Relaxed structures from a DFT study of As on Al's site in InAl7N8 (Cm)

They can include metastable forms and reference structures, such as a clean host or a free molecule. Learned potentials proposed many of the starting structures, and made any amorphous part.

A periodic cell (Al55AsIn8N64, charge +2), relaxed in r2SCAN:
128
Lattice="-10.1702 -6.3149 -0.003 10.1702 -6.3149 0.003 0.0301 -6.3149 10.9582" pbc="T T T"
N -2.975 -9.475 0.015
Al -0.02 -9.464 0.026
N 1.928 -9.475 0.031
N -8.048 -6.315 0.006
Al -5.113 -6.315 0.035
N -3.159 -6.315 0.025
N 2.124 -6.315 0.008
Al 5.052 -6.315 0.031
N 7.012 -6.315 0.027
N -2.975 -3.155 0.015
Al -0.02 -3.165 0.025
N 1.928 -3.155 0.03
Al -2.519 -11.06 0.896
Al -7.617 -7.89 0.949
Al 7.651 -7.886 0.899
Al 2.553 -11.054 0.952
N -0.662 -10.943 1.006
N -0.655 -8.007 1.014
Al -2.531 -7.891 0.95
Al 2.545 -7.893 0.952
N -5.743 -7.781 1.018
N 4.435 -7.781 1.019
N -5.743 -4.849 1.018
N 4.435 -4.849 1.019
Al -2.53 -4.739 0.95
Al 2.545 -4.736 0.953
N -0.655 -4.623 1.014
N -0.661 -1.687 1.006
Al 0.006 -10.984 2.724
Al 0.006 -1.647 2.724
N -3.157 -11.132 2.803
N 1.895 -11.044 2.769
N -8.275 -7.9 2.766
Al -5.093 -7.874 2.754
N -3.176 -7.888 2.761
Al -0.004 -7.903 2.752
N 1.912 -7.918 2.766
Al 5.013 -7.873 2.765
N 7.013 -7.814 2.806
Al -5.094 -4.756 2.754
Al 5.013 -4.757 2.765
N -3.177 -4.743 2.761
Al -0.004 -4.728 2.752
N 1.912 -4.712 2.766
N -0.709 -9.472 3.527
N -5.788 -6.315 3.524
N 4.366 -6.315 3.532
N -0.709 -3.159 3.527
As -2.493 -12.631 3.658
N -0.645 -12.63 3.656
Al 2.505 -12.63 3.655
Al -7.579 -9.468 3.655
N -5.648 -9.476 3.663
Al 2.591 -9.476 3.658
N 4.522 -9.468 3.667
Al 7.594 -9.518 3.69
Al -2.576 -9.429 3.687
Al -2.486 -6.315 3.652
N -0.568 -6.315 3.667
Al 2.463 -6.315 3.655
N -2.97 -12.63 5.414
N 1.928 -12.63 5.497
In -10.136 -9.478 5.48
N -8.03 -9.469 5.483
Al -5.101 -9.463 5.52
N -3.144 -9.468 5.504
In 0.034 -9.467 5.483
N 2.14 -9.475 5.486
Al 5.069 -9.482 5.523
N 7.027 -9.476 5.507
In -5.058 -6.315 5.478
N -2.947 -6.315 5.479
Al -0.004 -6.315 5.521
N 1.952 -6.315 5.51
In 5.032 -6.314 5.496
Al 0.013 -12.63 5.575
Al -2.519 -14.254 6.448
Al 2.567 -14.211 6.44
Al 7.651 -11.063 6.445
Al -7.616 -11.044 6.442
Al -2.519 -11.005 6.448
Al 2.567 -11.048 6.44
Al -2.519 -7.881 6.442
Al 2.554 -7.9 6.445
N -0.658 -14.098 6.489
N -0.659 -11.162 6.489
N -5.728 -10.928 6.498
N 4.441 -10.944 6.496
N -5.73 -8 6.494
N 4.442 -8.016 6.501
N -0.643 -7.782 6.493
N -0.644 -4.847 6.493
N -3.167 -14.218 8.23
Al 0.003 -14.193 8.244
N 1.916 -14.189 8.239
Al 5.09 -14.225 8.24
N -8.248 -11.068 8.244
Al 0.003 -11.066 8.244
N 1.916 -11.07 8.238
Al -5.085 -11.03 8.243
N -3.167 -11.041 8.23
Al 5.09 -11.034 8.24
N 7.007 -11.03 8.246
N -3.164 -7.914 8.242
Al 0.008 -7.874 8.236
N 1.922 -7.877 8.247
Al 5.085 -7.914 8.246
Al 0.008 -4.756 8.236
N -0.695 -12.63 9.001
N -5.784 -9.469 9.001
N 4.387 -9.475 9.003
N -0.7 -6.315 9
Al -2.482 -15.787 9.133
N -0.564 -15.789 9.141
Al 2.498 -15.785 9.133
Al -7.563 -12.63 9.131
N -5.641 -12.629 9.14
Al -2.58 -12.63 9.133
Al 2.603 -12.629 9.132
N 4.526 -12.629 9.146
Al 7.585 -12.63 9.121
Al -2.482 -9.472 9.132
N -0.565 -9.47 9.141
Al 2.498 -9.474 9.133
In -10.119 -12.63 10.938
In -5.06 -9.477 10.95
In 0.041 -12.63 10.953
In 5.11 -9.468 10.953

A periodic cell (Al55AsIn8N64), relaxed in r2SCAN:
128
Lattice="-10.1702 -6.3149 -0.003 10.1702 -6.3149 0.003 0.0301 -6.3149 10.9582" pbc="T T T"
In 0.008 -12.63 0.017
N -2.979 -9.473 0.002
Al -0.044 -9.482 0.049
N 1.904 -9.475 0.017
N -8.053 -6.315 0.007
Al -5.106 -6.315 0.021
N -3.159 -6.315 0.015
In -0.029 -6.315 0.007
N 2.079 -6.315 0.01
Al 5.024 -6.315 0.042
N 6.987 -6.315 0.038
N -2.979 -3.157 0.002
N 1.905 -3.155 0.018
Al -0.043 -3.148 0.049
Al -2.552 -11.048 0.938
Al 2.572 -11.04 0.94
Al -7.598 -7.905 0.937
Al 7.619 -7.897 0.941
N -0.684 -8.013 1.023
Al -2.563 -7.893 0.96
Al 2.497 -7.896 0.953
N -5.726 -7.781 0.992
N 4.372 -7.782 1.004
N -5.727 -4.849 0.992
N 4.372 -4.848 1.004
Al -2.563 -4.736 0.96
Al 2.497 -4.734 0.953
N -0.684 -4.617 1.023
N -0.679 -10.95 1.051
N -0.679 -1.68 1.051
N -3.315 -11.033 2.74
N 1.985 -10.941 2.709
N -8.186 -8.004 2.706
N 6.855 -7.913 2.743
Al 5.014 -11.083 2.766
Al 0.09 -11.026 2.766
Al -10.08 -7.92 2.763
Al -5.155 -7.862 2.763
N -3.214 -7.873 2.766
Al -0.041 -7.922 2.767
N 1.873 -7.905 2.772
Al 4.962 -7.886 2.753
N -3.215 -4.757 2.766
Al -0.04 -4.709 2.766
N 1.873 -4.725 2.772
Al 4.962 -4.744 2.753
As -2.489 -12.631 3.535
N -0.738 -9.502 3.524
N -5.886 -6.315 3.514
N 4.311 -6.315 3.52
N -0.738 -3.129 3.524
N 0.179 -12.63 3.726
Al 2.266 -12.63 3.67
Al -7.583 -9.487 3.66
N -5.677 -9.477 3.681
Al -2.626 -9.453 3.658
Al 2.587 -9.457 3.663
N 4.493 -9.467 3.684
Al 7.544 -9.492 3.661
Al -2.527 -6.315 3.662
N -0.602 -6.315 3.671
Al 2.425 -6.315 3.658
N -3.011 -12.63 5.409
In 0.008 -15.779 5.48
In 5.035 -12.63 5.455
N -8.051 -9.469 5.495
Al -5.101 -9.479 5.518
N -3.149 -9.48 5.502
In 0.008 -9.482 5.48
N 2.119 -9.476 5.498
Al 5.069 -9.465 5.521
N 7.021 -9.465 5.505
N -2.996 -6.315 5.488
Al -0.038 -6.315 5.523
N 1.915 -6.315 5.516
In 5.032 -6.314 5.466
Al 0.143 -12.63 5.575
N 2.064 -12.63 5.642
Al -2.516 -14.215 6.416
Al 7.62 -11.059 6.44
Al -7.635 -11.047 6.441
Al -2.516 -11.045 6.416
Al -2.55 -7.885 6.437
Al 2.536 -7.897 6.444
Al 2.597 -14.225 6.475
N -0.646 -14.078 6.494
N -0.647 -11.182 6.494
Al 2.597 -11.034 6.475
N -5.751 -10.94 6.494
N 4.469 -10.921 6.51
N -5.702 -8.024 6.507
N 4.419 -8.004 6.497
N -0.667 -7.785 6.498
N -0.668 -4.845 6.498
N -3.171 -14.218 8.219
Al 0 -14.193 8.244
Al 5.089 -14.227 8.248
N -8.266 -11.07 8.246
Al 0 -11.066 8.244
Al 10.158 -11.07 8.245
Al -5.091 -11.034 8.231
N -3.171 -11.041 8.219
Al 5.089 -11.032 8.248
Al -0.012 -7.875 8.242
N 1.905 -7.874 8.249
Al 5.079 -7.91 8.233
N 1.913 -14.201 8.264
N 1.913 -11.058 8.263
N 7 -11.033 8.255
N -3.17 -7.912 8.252
N -0.702 -12.63 9.003
N -5.789 -9.476 9.002
N 4.381 -9.467 9.005
N -0.705 -6.315 9.019
Al -2.487 -15.783 9.126
Al 2.488 -15.791 9.14
Al -7.575 -12.629 9.133
N -5.651 -12.629 9.133
Al -2.587 -12.63 9.122
Al 2.586 -12.629 9.141
N 4.512 -12.629 9.149
Al 7.578 -12.63 9.14
Al -2.487 -9.476 9.127
Al 2.488 -9.469 9.14
N -0.573 -15.788 9.151
N -0.573 -9.471 9.151
In 5.11 -15.777 10.958
In 5.11 -9.483 10.958

A periodic cell (Al55AsIn8N64, charge -2), relaxed in r2SCAN:
128
Lattice="-10.1702 -6.3149 -0.003 10.1702 -6.3149 0.003 0.0301 -6.3149 10.9582" pbc="T T T"
In 0.013 -12.624 0.036
N 1.904 -9.484 0.021
In 5.144 -9.445 0.032
N -8.038 -6.314 0.01
Al -5.083 -6.315 0.034
N -3.139 -6.327 0.017
In -0.04 -6.31 0.004
Al 5.037 -6.322 0.045
N 6.993 -6.324 0.026
N 1.911 -3.152 0.016
In 5.107 -3.176 0.012
Al -0.042 -3.143 0.048
Al -0.042 -9.487 0.062
Al -2.567 -11.058 0.947
Al -7.591 -7.907 0.948
Al 2.5 -7.893 0.943
Al 2.493 -4.738 0.945
Al 2.587 -11.039 0.951
N -0.668 -8.007 1.023
Al -2.553 -7.909 0.982
Al 7.615 -7.934 0.974
N -5.714 -7.786 1.001
N 4.343 -7.776 0.974
N 4.35 -4.852 0.979
N -5.711 -4.844 0.997
Al -2.558 -4.732 0.971
N -0.669 -4.615 1.028
N -0.662 -1.683 1.037
N -0.68 -10.949 1.069
N 6.772 -8.281 2.52
N -3.373 -10.854 2.615
N 1.976 -10.954 2.717
N -8.204 -8.006 2.707
Al 5.035 -7.937 2.715
Al 4.982 -4.74 2.726
Al 5.05 -11.083 2.775
Al 0.073 -11.002 2.801
Al -10.127 -7.921 2.767
Al -5.115 -7.88 2.776
N -3.183 -7.887 2.788
Al 0 -7.876 2.759
N 1.9 -7.895 2.762
N -3.19 -4.842 2.778
Al -0.027 -4.707 2.772
N 1.887 -4.731 2.77
N -0.659 -9.415 3.516
N -5.875 -6.328 3.514
N 4.353 -6.334 3.492
N -0.725 -3.148 3.528
Al 7.53 -9.501 3.606
Al 2.474 -6.319 3.646
N 0.165 -12.648 3.736
Al 2.28 -12.641 3.663
Al -7.583 -9.485 3.66
N -5.695 -9.479 3.691
Al -2.564 -9.525 3.675
Al 2.59 -9.461 3.667
N 4.466 -9.496 3.707
Al -2.508 -6.348 3.668
N -0.578 -6.302 3.68
As -2.246 -12.16 3.808
In 5.074 -6.33 5.436
In 5.052 -12.636 5.451
N -8.051 -9.472 5.5
Al -5.088 -9.481 5.518
In 0.008 -9.48 5.479
N 2.121 -9.475 5.507
Al 5.082 -9.467 5.514
N 7.034 -9.479 5.503
In 10.175 -9.465 5.477
N -3.153 -9.442 5.529
N -2.979 -6.315 5.499
Al -0.018 -6.314 5.522
N 1.935 -6.316 5.51
N -3.028 -12.633 5.606
Al 0.146 -12.625 5.593
N 2.069 -12.633 5.637
Al -2.515 -14.223 6.424
Al -7.611 -11.051 6.437
Al 7.632 -11.056 6.433
Al -2.484 -11.037 6.394
Al -2.539 -7.879 6.441
Al 2.557 -7.898 6.44
Al 2.603 -14.23 6.475
N -0.631 -14.085 6.504
N -0.601 -11.171 6.524
N -5.737 -10.952 6.49
Al 2.607 -11.034 6.472
N 4.478 -10.927 6.512
N -5.701 -8.025 6.514
N 4.429 -8.008 6.5
N -0.651 -7.776 6.506
N -0.651 -4.848 6.505
N -3.155 -14.234 8.238
Al 0.014 -14.199 8.249
N -8.247 -11.073 8.247
Al 10.177 -11.072 8.248
Al -5.059 -11.032 8.226
N -3.146 -11.033 8.22
Al 5.103 -11.034 8.248
Al 0.012 -7.869 8.244
Al 5.1 -7.912 8.232
N 1.928 -14.208 8.27
Al 0.031 -11.062 8.256
N 1.941 -11.059 8.27
N 7.016 -11.039 8.254
Al -5.066 -7.92 8.25
N -3.153 -7.906 8.252
N 1.928 -7.869 8.251
N -0.687 -12.63 8.997
N -5.766 -9.483 9.019
N 4.399 -9.468 9.01
N -0.685 -6.313 9.027
Al -2.474 -15.787 9.127
Al -7.551 -12.628 9.139
N -5.628 -12.63 9.139
Al -2.577 -12.626 9.116
Al 2.603 -12.633 9.144
N 4.523 -12.632 9.144
Al -2.461 -9.486 9.102
N -0.539 -9.466 9.142
Al 2.509 -9.466 9.146
N -0.556 -15.795 9.154
Al 2.515 -15.797 9.151
Al 7.591 -12.634 9.152
N -2.926 -15.785 10.941
N -2.897 -9.508 10.895
N 2.093 -12.629 10.957

A periodic cell (Al55AsIn8N64, charge -1, atomic moments summing to 0.6 μB), relaxed in r2SCAN:
128
Lattice="-10.1702 -6.3149 -0.003 10.1702 -6.3149 0.003 0.0301 -6.3149 10.9582" pbc="T T T"
N -2.966 -9.481 0
Al -0.034 -9.474 0.035
N 1.911 -9.472 0.013
In -10.158 -6.315 0.007
N -8.045 -6.315 0.002
Al -5.101 -6.315 0.023
N -3.155 -6.315 0.025
In -0.038 -6.315 0.002
N 2.07 -6.315 0.003
Al 5.025 -6.315 0.03
Al -0.033 -3.156 0.035
N 1.911 -3.158 0.013
N -2.966 -3.149 0
Al -2.531 -11.068 0.932
Al 2.571 -11.039 0.939
Al -7.599 -7.906 0.936
Al 2.496 -7.893 0.947
Al 7.64 -7.877 0.936
Al 2.496 -4.737 0.947
N -0.651 -10.934 1.021
N -0.682 -8.013 1.02
Al -2.564 -7.903 0.96
N -5.726 -7.785 0.991
N 4.362 -7.778 0.993
N 4.362 -4.852 0.993
N -5.727 -4.844 0.99
Al -2.563 -4.727 0.96
N -0.681 -4.617 1.019
N -0.651 -1.696 1.021
Al 0.075 -11.027 2.75
N -3.342 -10.949 2.66
N 1.972 -10.949 2.711
N -8.198 -7.996 2.708
N 6.829 -7.996 2.664
Al -10.094 -7.918 2.747
Al 4.964 -7.893 2.743
Al 4.964 -4.737 2.743
Al 5.017 -11.084 2.766
Al -5.153 -7.862 2.763
N -3.214 -7.869 2.768
Al -0.041 -7.921 2.763
N 1.874 -7.903 2.769
N -3.214 -4.761 2.768
Al -0.041 -4.71 2.763
N 1.875 -4.727 2.769
As -2.445 -12.629 3.24
N -0.742 -9.501 3.514
N -5.891 -6.315 3.513
N 4.328 -6.315 3.522
N -0.742 -3.129 3.514
N 0.109 -12.63 3.719
Al 2.262 -12.63 3.67
Al -7.586 -9.484 3.659
N -5.687 -9.472 3.68
Al -2.637 -9.463 3.655
Al 2.584 -9.46 3.662
N 4.484 -9.473 3.682
Al 7.533 -9.482 3.658
Al -2.531 -6.315 3.659
N -0.605 -6.315 3.667
Al 2.444 -6.315 3.661
In -5.042 -12.63 5.454
In 5.035 -12.63 5.452
N -8.057 -9.472 5.49
Al -5.103 -9.488 5.519
N -3.151 -9.48 5.507
In 0.001 -9.481 5.471
N 2.113 -9.473 5.493
Al 5.068 -9.457 5.522
N 7.019 -9.465 5.51
In 10.171 -9.464 5.475
N -2.997 -6.315 5.486
Al -0.038 -6.315 5.519
N 1.909 -6.315 5.51
Al 0.083 -12.63 5.571
N 2.033 -12.63 5.625
N -3.006 -12.63 5.697
Al -7.623 -11.053 6.431
Al 7.618 -11.054 6.432
Al -2.552 -7.89 6.429
Al 2.547 -7.891 6.434
Al -2.519 -14.204 6.465
Al 2.583 -14.222 6.465
N -0.633 -14.098 6.507
N -0.633 -11.162 6.507
Al -2.519 -11.055 6.464
Al 2.583 -11.037 6.465
N -5.754 -10.947 6.49
N 4.457 -10.921 6.504
N -5.713 -8.023 6.501
N 4.416 -7.998 6.493
N -0.669 -7.783 6.493
N -0.669 -4.847 6.493
Al 0.005 -14.196 8.244
Al 5.086 -14.229 8.241
N -8.262 -11.072 8.24
Al 0.005 -11.063 8.243
Al 10.163 -11.07 8.237
Al -5.082 -11.033 8.225
Al 5.086 -11.03 8.241
N 6.999 -11.035 8.246
N -3.171 -7.909 8.243
Al -0.007 -7.874 8.234
N 1.908 -7.872 8.244
Al 5.088 -7.911 8.229
N -3.171 -14.248 8.275
N 1.917 -14.201 8.263
N 1.917 -11.058 8.263
N -3.17 -11.011 8.275
N -0.702 -12.629 8.998
N -5.788 -9.476 9.002
N 4.382 -9.469 9.005
N -0.703 -6.315 9.01
Al -2.483 -15.793 9.137
N -0.565 -15.792 9.146
Al 2.495 -15.792 9.135
Al -7.566 -12.629 9.127
N -5.645 -12.629 9.135
Al -2.594 -12.629 9.124
Al 2.587 -12.629 9.136
N 4.507 -12.629 9.138
Al 7.576 -12.629 9.125
Al -2.483 -9.466 9.137
N -0.565 -9.467 9.146
Al 2.495 -9.467 9.135
In 5.126 -15.77 10.957
N 7.006 -12.63 10.958
In 5.126 -9.49 10.957

A periodic cell (Al55AsIn8N64, charge +1, atomic moments summing to 0.7 μB), relaxed in r2SCAN:
128
Lattice="-10.1702 -6.3149 -0.003 10.1702 -6.3149 0.003 0.0301 -6.3149 10.9582" pbc="T T T"
Al -0.024 -9.473 0.039
N 1.924 -9.478 0.03
In -10.155 -6.315 0.002
N -8.049 -6.315 0.007
Al -5.103 -6.314 0.034
N -3.152 -6.315 0.018
In -0.001 -6.316 0
N 2.109 -6.315 0.009
Al 5.047 -6.315 0.038
N 7.007 -6.315 0.045
Al -0.024 -3.157 0.039
N 1.924 -3.152 0.03
Al -2.537 -11.03 0.919
Al 7.634 -7.914 0.921
Al 2.556 -11.053 0.955
N -0.666 -10.943 1.03
N -0.659 -8.009 1.021
Al -7.613 -7.891 0.952
Al -2.537 -7.888 0.952
Al 2.535 -7.895 0.951
N -5.739 -7.778 1.015
N 4.413 -7.784 1.008
N -5.739 -4.851 1.015
N 4.412 -4.846 1.008
Al -2.537 -4.741 0.952
Al 2.535 -4.735 0.951
N -0.659 -4.62 1.02
N -0.666 -1.688 1.029
Al 0.027 -10.998 2.749
N -3.239 -10.948 2.728
N 6.934 -7.994 2.733
Al 0.028 -1.634 2.748
N 1.917 -11.033 2.768
N -8.253 -7.912 2.764
Al -5.093 -7.868 2.756
N -3.176 -7.855 2.763
Al -0.004 -7.908 2.759
N 1.912 -7.913 2.769
Al 5.014 -7.903 2.751
Al -5.093 -4.761 2.756
N -3.176 -4.774 2.762
Al -0.004 -4.722 2.759
N 1.912 -4.716 2.768
Al 5.013 -4.727 2.75
N -0.707 -9.473 3.535
N -5.792 -6.315 3.528
N 4.385 -6.315 3.516
N -0.707 -3.158 3.535
As -2.469 -12.631 3.603
N -0.474 -12.631 3.706
Al 2.498 -12.63 3.661
Al -7.58 -9.469 3.662
N -5.668 -9.459 3.671
Al 2.59 -9.475 3.665
N 4.503 -9.485 3.674
Al 7.582 -9.537 3.671
Al -2.588 -9.408 3.667
Al -2.484 -6.315 3.661
N -0.562 -6.315 3.67
Al 2.482 -6.315 3.655
N -2.948 -12.631 5.444
N 1.969 -12.629 5.523
In -10.137 -9.478 5.486
N -8.033 -9.47 5.492
Al -5.094 -9.465 5.515
N -3.137 -9.467 5.504
In 0.033 -9.467 5.489
N 2.138 -9.474 5.495
Al 5.076 -9.479 5.519
N 7.034 -9.478 5.507
In -5.06 -6.315 5.481
N -2.949 -6.315 5.489
Al -0.002 -6.315 5.523
N 1.954 -6.314 5.509
In 5.067 -6.315 5.476
Al 0.05 -12.63 5.578
Al -2.507 -14.241 6.44
Al 7.653 -11.062 6.448
Al -7.605 -11.048 6.44
Al -2.507 -11.019 6.439
Al -2.516 -7.883 6.445
Al 2.565 -7.896 6.443
Al 2.579 -14.215 6.451
N -0.642 -14.095 6.497
N -0.643 -11.165 6.496
Al 2.579 -11.044 6.45
N -5.718 -10.937 6.489
N 4.452 -10.937 6.501
N -5.719 -8.008 6.498
N 4.452 -8.007 6.492
N -0.639 -7.78 6.5
N -0.64 -4.85 6.501
N -3.159 -14.221 8.224
Al 0.013 -14.193 8.246
Al 5.094 -14.226 8.242
N -8.245 -11.07 8.243
Al 0.013 -11.066 8.246
N 1.925 -11.067 8.25
Al 10.181 -11.07 8.247
Al -5.077 -11.034 8.236
N -3.159 -11.038 8.225
Al 5.095 -11.033 8.243
N -3.16 -7.91 8.247
Al 0.011 -7.874 8.243
N 1.926 -7.874 8.247
Al 5.093 -7.91 8.239
N 1.925 -14.193 8.25
N 7.01 -11.035 8.251
N -0.692 -12.63 9.001
N -5.776 -9.475 9
N 4.394 -9.469 9.003
N -0.693 -6.315 9.014
Al -2.473 -15.786 9.124
N -0.555 -15.787 9.148
Al 2.505 -15.791 9.137
Al -7.558 -12.629 9.133
N -5.636 -12.629 9.141
Al -2.579 -12.63 9.127
Al 2.608 -12.629 9.138
N 4.531 -12.629 9.147
Al 7.589 -12.63 9.14
Al -2.473 -9.474 9.124
N -0.555 -9.473 9.147
Al 2.505 -9.469 9.137
In -5.051 -15.784 10.954
N -2.938 -15.775 10.95
In -5.051 -9.476 10.953
N -2.938 -9.484 10.951

A periodic cell (Al27AsIn4N32), relaxed in r2SCAN:
64
Lattice="-5.0701 6.3149 5.4776 5.0701 6.3149 -5.4776 -5.1002 6.3149 -5.4806" pbc="T T T"
Al 0.014 11.011 -8.19
N -0.74 9.472 -7.433
As -2.468 12.632 -7.395
Al -2.634 9.42 -7.305
Al -2.637 15.843 -7.311
N -0.319 12.625 -7.221
N -3.007 6.314 -5.473
In 5.052 6.314 -5.471
N -3.178 9.471 -5.455
In 0.001 9.474 -5.475
N 2.111 9.497 -5.495
N -2.98 12.627 -5.488
N -3.176 15.789 -5.458
Al -0.04 6.316 -5.437
N 1.914 6.316 -5.438
Al -5.13 9.462 -5.436
Al -5.13 15.797 -5.436
N -0.703 7.783 -4.492
Al -2.564 7.889 -4.539
Al 2.517 7.929 -4.534
N -5.737 10.938 -4.464
Al -2.543 11.033 -4.52
N -0.669 11.165 -4.454
Al -2.543 14.225 -4.522
N -5.737 14.322 -4.463
N -5.769 8.001 -4.436
N -5.769 17.258 -4.435
N 1.775 4.548 -2.793
N 1.76 8.105 -2.811
N -3.155 4.698 -2.731
Al -0.091 4.717 -2.736
Al -5.059 7.929 -2.713
N -3.158 7.933 -2.728
Al -0.096 7.92 -2.739
Al -5.107 11.036 -2.718
N -3.196 11.041 -2.72
Al -0.018 11.071 -2.708
Al -5.106 14.222 -2.717
N -3.195 14.218 -2.722
N -0.733 6.317 -1.984
N -5.812 9.47 -1.957
N -0.73 12.631 -1.955
Al -2.508 3.145 -1.833
N -0.61 3.131 -1.795
Al -2.646 6.315 -1.823
Al -2.51 9.486 -1.828
N -0.614 9.503 -1.791
Al -7.589 12.632 -1.818
N -5.667 12.629 -1.81
Al -2.614 12.63 -1.823
In -0.022 6.316 -0.03
In -5.071 9.469 0
N -2.962 9.452 -0.01
Al -5.019 6.313 0.102
N -3.086 6.316 0.064
Al -2.551 11.021 0.946
Al -7.63 11.054 0.938
Al -2.515 4.732 0.97
N -5.738 7.778 1.023
Al -2.515 7.9 0.971
N -5.766 11.161 0.988
N -3.174 4.792 2.768
N -3.173 7.844 2.769
Al -5.088 7.874 2.768

A periodic cell (Al27AsIn4N32), relaxed in r2SCAN:
64
Lattice="-5.0701 6.3149 5.4776 5.0701 6.3149 -5.4776 -5.1002 6.3149 -5.4806" pbc="T T T"
Al -0.01 11.026 -8.187
N -0.749 9.477 -7.433
Al -2.654 9.39 -7.337
As -2.451 12.622 -7.325
Al -2.6 15.828 -7.271
N -0.374 12.682 -7.22
N -3.002 6.312 -5.469
In 5.06 6.31 -5.468
N -3.165 9.466 -5.461
In -0.009 9.474 -5.48
Al -0.038 6.297 -5.431
N 1.918 6.293 -5.429
Al -5.124 9.458 -5.436
N 2.097 9.467 -5.45
N -2.968 12.662 -5.432
Al -5.129 15.785 -5.431
N -3.18 15.786 -5.438
N -0.662 7.777 -4.472
Al -2.538 7.882 -4.542
Al 2.54 7.891 -4.524
N -5.731 10.93 -4.456
Al -2.53 11.031 -4.519
N -0.656 11.165 -4.456
Al -2.529 14.248 -4.485
N -5.737 14.307 -4.46
N -5.754 7.996 -4.431
N -5.766 17.253 -4.44
N 1.691 4.357 -2.924
Al -0.093 4.664 -2.757
N -3.177 4.7 -2.704
N -3.139 7.911 -2.738
Al -0.045 7.873 -2.721
Al -5.037 7.952 -2.713
N 1.871 7.986 -2.711
Al -5.09 11.035 -2.713
N -3.178 11.03 -2.721
Al -0.006 11.06 -2.708
Al -5.109 14.221 -2.713
N -3.199 14.217 -2.696
N -0.702 6.282 -1.978
N -5.785 9.479 -1.939
Al -2.48 9.462 -1.852
N -0.724 12.612 -1.947
Al -2.521 3.136 -1.798
N -0.636 3.104 -1.773
Al -2.607 6.305 -1.822
N -0.572 9.469 -1.81
Al -7.581 12.598 -1.812
N -5.659 12.624 -1.806
Al -2.608 12.62 -1.814
N -2.934 9.412 -0.055
In -0.005 6.301 -0.018
In -5.036 9.474 0.024
Al -5.026 6.328 0.106
N -3.097 6.293 0.05
Al -2.556 10.973 0.933
Al -2.51 4.718 0.976
N -5.726 7.79 1.038
Al -2.515 7.876 0.966
Al -7.648 11.053 0.951
N -5.799 11.154 0.98
N -3.162 4.746 2.776
N -3.165 7.785 2.768
Al -5.078 7.864 2.782

A periodic cell (Al55AsIn8N64, charge -2), relaxed in r2SCAN:
128
Lattice="-10.1702 -6.3149 -0.003 10.1702 -6.3149 0.003 0.0301 -6.3149 10.9582" pbc="T T T"
In 0.01 -12.636 0.029
In -5.027 -9.499 0.028
Al -0.046 -9.49 0.047
N 1.907 -9.486 0.019
In 5.118 -9.452 0.019
N -8.038 -6.318 0.008
Al -5.083 -6.313 0.035
N -3.14 -6.307 0.017
In -0.044 -6.321 0.001
Al 5.037 -6.312 0.041
N 6.993 -6.309 0.015
N 1.907 -3.146 0.022
Al -0.042 -3.146 0.056
Al -7.587 -7.904 0.949
Al 2.486 -7.895 0.94
Al 7.603 -7.902 0.935
Al 2.5 -4.74 0.94
Al -2.562 -11.016 0.964
N -0.666 -10.952 1.035
Al 2.574 -11.044 0.956
N -0.67 -8.018 1.027
Al -2.558 -7.9 0.97
N -5.714 -7.785 1
N 4.336 -7.777 0.967
N 4.342 -4.857 0.97
N -5.718 -4.843 1.006
Al -2.552 -4.721 0.981
N -0.666 -4.623 1.021
N -0.675 -1.684 1.058
N -3.401 -10.653 2.507
N 6.77 -8.173 2.543
N 1.946 -10.977 2.729
N -8.203 -7.965 2.728
Al 4.987 -7.905 2.71
Al 5.036 -4.698 2.711
Al 5.075 -11.058 2.775
Al 0.023 -11.03 2.771
Al -10.103 -7.948 2.785
Al -5.105 -7.871 2.768
Al -0.027 -7.924 2.77
N 1.887 -7.908 2.768
N -3.183 -7.792 2.78
N -3.173 -4.755 2.79
Al 0 -4.752 2.757
N 1.903 -4.734 2.761
N -0.724 -9.483 3.527
N -5.848 -6.304 3.514
N 4.362 -6.305 3.488
N -0.657 -3.21 3.513
Al -2.638 -9.447 3.603
Al 2.482 -6.316 3.644
N -0.002 -12.624 3.743
Al 2.363 -12.623 3.663
Al -7.582 -9.482 3.663
Al 2.582 -9.469 3.663
N 4.466 -9.477 3.694
N -5.706 -9.447 3.701
Al 7.603 -9.403 3.666
Al -2.5 -6.285 3.665
N -0.571 -6.328 3.678
As -2.24 -13.082 3.838
In 5.096 -6.301 5.43
In 5.071 -12.625 5.459
N -8.049 -9.471 5.502
Al -5.089 -9.479 5.51
N -3.135 -9.462 5.5
In 0.007 -9.477 5.473
N 2.12 -9.472 5.502
Al 5.08 -9.465 5.518
N 7.014 -9.505 5.531
In 10.179 -9.467 5.478
N -2.97 -6.316 5.496
Al -0.012 -6.315 5.519
N 1.94 -6.314 5.507
Al 0.129 -12.634 5.596
N 2.052 -12.628 5.604
N -3.01 -12.612 5.654
Al -2.483 -14.225 6.397
Al 7.635 -11.063 6.44
Al -7.607 -11.048 6.434
Al -2.509 -11.024 6.44
Al -2.531 -7.886 6.429
Al 2.567 -7.893 6.436
Al 2.602 -14.227 6.465
N -0.598 -14.095 6.527
N -0.623 -11.167 6.51
Al 2.598 -11.032 6.467
N -5.736 -10.941 6.495
N 4.464 -10.924 6.514
N -5.697 -8.016 6.506
N 4.439 -7.991 6.49
N -0.645 -7.78 6.502
N -0.647 -4.853 6.503
N -3.145 -14.233 8.223
N -8.24 -11.076 8.245
Al -5.067 -11.033 8.23
N -3.154 -11.021 8.242
N 7.017 -11.039 8.249
Al -5.068 -7.913 8.245
N -3.154 -7.907 8.243
Al 0.013 -7.872 8.242
N 1.93 -7.873 8.248
Al 5.115 -7.912 8.227
Al 0.014 -4.761 8.242
Al 0.03 -14.199 8.258
N 1.941 -14.2 8.266
Al 0.018 -11.06 8.251
N 1.931 -11.057 8.264
Al 5.103 -11.025 8.251
N -0.689 -12.629 8.995
N -5.77 -9.479 9.01
N 4.404 -9.461 9.02
N -0.684 -6.317 9.021
Al -2.461 -15.777 9.101
N -0.539 -15.796 9.142
Al 2.512 -15.795 9.146
Al -7.547 -12.632 9.136
N -5.627 -12.63 9.139
Al -2.581 -12.634 9.114
Al 2.604 -12.628 9.144
N 4.523 -12.628 9.14
Al 7.591 -12.627 9.144
Al -2.469 -9.474 9.118
N -0.548 -9.464 9.149
Al 2.517 -9.465 9.149
N -2.897 -15.753 10.892
N -2.916 -9.488 10.919
N 2.087 -12.632 10.954
